Relaxed structures: Pmmn Cu3Al(001) on P4/mmm Ca3BN3(110)

2 cells of Cu3Al(001) on 1 of Ca3BN3(110), with [010] along [1-10]; the film is strained by −1.6% and −3.0% in the plane and +2.1% along its normal. The learned potential PET-MAD placed the film on the substrate, for up to three pairs of terminations. DFT then relaxed up to 6 Å on each side of the interface, with the rest of the substrate held and the rest of the film rigid, and the same atoms of each slab alone.

The strained slab of Pmmn Cu3Al(001) alone (12 Al and 36 Cu atoms), relaxed in r2SCAN+rVV10:
48
Lattice="5.0128 0 0 0 8.0988 0 0 0 25.6" pbc="T T F"
Cu 0.04 0.001 6.821
Al 2.546 0.001 6.78
Cu 0.04 4.051 6.821
Al 2.546 4.051 6.78
Cu 1.288 2.026 7.485
Cu 3.805 2.026 7.485
Cu 1.288 6.075 7.485
Cu 3.805 6.075 7.485
Cu 1.287 0.002 9.02
Cu 3.804 0.002 9.02
Cu 1.287 4.051 9.02
Cu 3.804 4.051 9.02
Al 0.039 2.026 9.804
Cu 2.545 2.026 9.757
Al 0.039 6.075 9.804
Cu 2.545 6.076 9.757
Cu 0.039 0.002 11.295
Al 2.546 0.002 11.255
Cu 0.04 4.051 11.295
Al 2.546 4.051 11.255
Cu 1.295 2.028 12.081
Cu 3.796 2.025 12.08
Cu 1.295 6.077 12.081
Cu 3.796 6.075 12.08
Cu 1.29 0.001 13.523
Cu 3.802 0.004 13.523
Cu 1.29 4.05 13.523
Cu 3.802 4.053 13.523
Al 0.037 2.027 14.303
Cu 2.545 2.026 14.305
Al 0.037 6.077 14.303
Cu 2.545 6.076 14.305
Cu 0.043 0.001 15.789
Al 2.549 0.001 15.765
Cu 0.043 4.05 15.789
Al 2.549 4.051 15.765
Cu 1.298 2.025 16.544
Cu 3.802 2.026 16.545
Cu 1.298 6.074 16.544
Cu 3.802 6.075 16.545
Cu 1.31 0 18.057
Cu 3.804 0.001 18.054
Cu 1.31 4.049 18.057
Cu 3.804 4.05 18.054
Cu 2.555 2.025 18.745
Cu 2.555 6.074 18.745
Al 0.047 2.027 18.781
Al 0.047 6.076 18.781

The interface (12 Al, 9 B, 27 Ca, 36 Cu and 27 N atoms), relaxed in r2SCAN+rVV10:
111
Lattice="5.0128 0 0 0 8.0988 0 0 0 48" pbc="T T F"
Ca 2.508 2.194 6.797
B 0 4.04 6.804
Ca 2.509 5.897 6.798
N 5.007 2.688 6.853
N 0.003 5.391 6.86
Ca 0.003 8.097 6.934
N 2.503 8.093 6.908
Ca 0 2.271 9.308
N 2.504 2.705 9.319
B 2.507 4.05 9.312
N 2.509 5.395 9.323
Ca 0.002 5.825 9.31
N 0 8.097 9.32
Ca 2.507 8.096 9.354
Ca 0 0 11.819
N 2.506 0 11.819
Ca 2.506 2.25 11.819
N 0 2.703 11.819
B 0 4.049 11.819
N 0 5.396 11.819
Ca 2.506 5.848 11.819
N 0 0 14.326
Ca 2.506 0 14.326
Ca 0 2.25 14.326
N 2.506 2.703 14.326
B 2.506 4.049 14.326
N 2.506 5.396 14.326
Ca 0 5.848 14.326
Ca 0 0 16.832
N 2.506 0 16.832
Ca 2.506 2.25 16.832
N 0 2.703 16.832
B 0 4.049 16.832
N 0 5.396 16.832
Ca 2.506 5.848 16.832
N 0 0 19.338
Ca 2.506 0 19.338
Ca 0 2.25 19.338
N 2.506 2.703 19.338
B 2.506 4.049 19.338
N 2.506 5.396 19.338
Ca 0 5.848 19.338
Ca 0 0 21.845
N 2.506 0 21.845
Ca 2.506 2.25 21.845
N 0 2.703 21.845
B 0 4.049 21.845
N 0 5.396 21.845
Ca 2.506 5.848 21.845
Ca 2.505 -0.001 24.256
N 2.505 2.698 24.315
B 2.505 4.05 24.34
N 2.505 5.401 24.315
N 5.012 0 24.393
Ca 5.012 2.295 24.35
Ca 5.012 5.803 24.35
Ca 5.01 0 26.736
N 5.01 2.694 26.672
N 5.01 5.398 26.67
B 5.01 4.046 26.751
Ca 2.503 2.283 27.105
Ca 2.503 5.811 27.104
N 2.501 8.097 27.42
Cu 1.308 8.096 29.192
Cu 3.687 8.096 29.188
Cu 1.277 4.047 29.433
Cu 3.716 4.047 29.435
Al 5.003 2.007 29.979
Al 5.003 6.087 29.979
Cu 2.497 2.037 30.164
Cu 2.497 6.057 30.164
Cu 5.002 8.096 31.444
Cu 5.002 4.047 31.583
Al 2.496 8.096 31.555
Al 2.495 4.047 31.679
Cu 1.228 2.012 32.378
Cu 3.763 2.012 32.379
Cu 1.228 6.082 32.378
Cu 3.763 6.082 32.379
Cu 1.232 8.096 33.81
Cu 3.759 8.096 33.81
Cu 1.228 4.047 33.854
Cu 3.762 4.047 33.855
Cu 2.495 2.023 34.642
Cu 2.495 6.072 34.642
Al 5.002 2.022 34.662
Al 5.002 6.071 34.662
Al 2.496 4.046 36.102
Cu 5.002 4.046 36.12
Al 2.496 8.095 36.102
Cu 5.002 8.095 36.12
Cu 1.247 2.021 36.896
Cu 3.746 2.021 36.896
Cu 1.247 6.07 36.896
Cu 3.746 6.07 36.896
Cu 1.253 4.045 38.366
Cu 3.747 4.046 38.365
Cu 1.253 8.095 38.366
Cu 3.747 8.095 38.365
Cu 2.498 2.02 39.109
Al 5.003 2.021 39.125
Cu 2.498 6.069 39.109
Al 5.003 6.07 39.125
Al 2.506 4.044 40.72
Cu 5.012 4.043 40.651
Al 2.506 8.093 40.72
Cu 5.012 8.092 40.651
Cu 1.242 2.018 41.324
Cu 3.768 2.018 41.329
Cu 1.242 6.067 41.324
Cu 3.768 6.067 41.329

The strained slab of Pmmn Cu3Al(001) alone (12 Al and 36 Cu atoms), relaxed in r2SCAN+rVV10:
48
Lattice="5.0128 0 0 0 8.0988 0 0 0 25.6" pbc="T T F"
Cu 1.249 4.045 6.81
Cu 3.733 4.045 6.811
Cu 1.249 8.095 6.811
Cu 3.733 8.095 6.811
Al 4.998 2.021 7.444
Al 4.999 6.07 7.445
Cu 2.492 2.021 7.491
Cu 2.492 6.07 7.49
Al 2.487 4.046 9.005
Cu 4.993 4.046 9.043
Al 2.487 8.095 9.005
Cu 4.993 8.095 9.044
Cu 1.234 2.022 9.795
Cu 3.741 2.022 9.795
Cu 1.234 6.071 9.795
Cu 3.742 6.071 9.795
Cu 1.23 4.047 11.264
Cu 3.741 4.047 11.263
Cu 1.23 8.096 11.264
Cu 3.741 8.096 11.264
Cu 2.485 2.023 12.059
Al 4.992 2.022 12.079
Cu 2.485 6.072 12.059
Al 4.992 6.071 12.079
Al 2.487 4.046 13.519
Cu 4.992 4.046 13.538
Al 2.487 8.095 13.519
Cu 4.992 8.095 13.538
Cu 1.237 2.021 14.313
Cu 3.736 2.021 14.313
Cu 1.237 6.07 14.313
Cu 3.736 6.071 14.313
Cu 1.243 4.045 15.783
Cu 3.737 4.046 15.782
Cu 1.243 8.095 15.783
Cu 3.737 8.095 15.782
Cu 2.488 2.02 16.526
Al 4.993 2.021 16.542
Cu 2.488 6.069 16.526
Al 4.993 6.07 16.542
Al 2.496 4.044 18.137
Cu 5.002 4.043 18.068
Al 2.496 8.093 18.137
Cu 5.002 8.092 18.068
Cu 1.232 2.018 18.741
Cu 3.758 2.018 18.746
Cu 1.232 6.068 18.741
Cu 3.758 6.067 18.746
